Relaxed crystal structures

Ca3MgO (Pm-3m), relaxed in r2SCAN+rVV10:
{"group": "Pm-3m", "cell": {"a": 4.944}, "sites": [["Ca", "3c", 0, 0.5, 0.5], ["Mg", "1a", 0, 0, 0], ["O", "1b", 0.5, 0.5, 0.5]]}

Li5Ba2Cd12 (R-3m), relaxed in r2SCAN+rVV10:
{"group": "R-3m", "cell": {"a": 10.125, "c": 14.553}, "sites": [["Li", "6c", 0, 0, 0.0956], ["Li", "9d", 0.5, 0, 0.5], ["Ba", "6c", 0, 0, 0.3497], ["Cd", "18f", 0.2898, 0, 0], ["Cd", "18h", 0.1595, 0.8405, 0.1826]]}

VCoB3 (Cmcm), relaxed in r2SCAN+rVV10:
{"group": "Cmcm", "cell": {"a": 2.982, "b": 17.358, "c": 2.962}, "sites": [["V", "4c", 0, 0.0747, 0.25], ["Co", "4c", 0, 0.7959, 0.25], ["B", "4c", 0, 0.3751, 0.25], ["B", "4c", 0, 0.4749, 0.25], ["B", "4c", 0, 0.6797, 0.25]]}

Mg5Al7O16 (P2/m), relaxed in r2SCAN+rVV10:
{"group": "P2/m", "cell": {"a": 5.737, "b": 5.73, "c": 8.148, "beta": 90.94}, "sites": [["Mg", "1a", 0, 0, 0], ["Mg", "2m", 0.2465, 0, 0.3771], ["Mg", "2n", 0.2479, 0.5, 0.1262], ["Al", "1d", 0.5, 0, 0], ["Al", "1f", 0, 0.5, 0.5], ["Al", "1h", 0.5, 0.5, 0.5], ["Al", "4o", 0.257, 0.2504, 0.7474], ["O", "2m", 0.0416, 0, 0.7508], ["O", "2m", 0.4819, 0, 0.7628], ["O", "2n", 0.0304, 0.5, 0.7357], ["O", "2n", 0.4779, 0.5, 0.7314], ["O", "4o", 0.2504, 0.2787, 0.5125], ["O", "4o", 0.267, 0.2334, 0.9796]]}

Sr2Mg3Al (P63/mmc), relaxed in r2SCAN+rVV10:
{"group": "P6_3/mmc", "cell": {"a": 6.248, "c": 20.42}, "sites": [["Sr", "4e", 0, 0, 0.0965], ["Sr", "4f", "1/3", "2/3", 0.1543], ["Mg", "6g", 0.5, 0, 0], ["Mg", "6h", 0.8302, 0.6604, 0.25], ["Al", "4f", "1/3", "2/3", 0.6278]]}

CaCeGe2 (Cmcm), relaxed in r2SCAN+rVV10:
{"group": "Cmcm", "cell": {"a": 4.521, "b": 13.509, "c": 6.498}, "sites": [["Ca", "4c", 0, 0.0466, 0.25], ["Ce", "4c", 0, 0.7752, 0.25], ["Ge", "8f", 0, 0.4022, 0.0552]]}
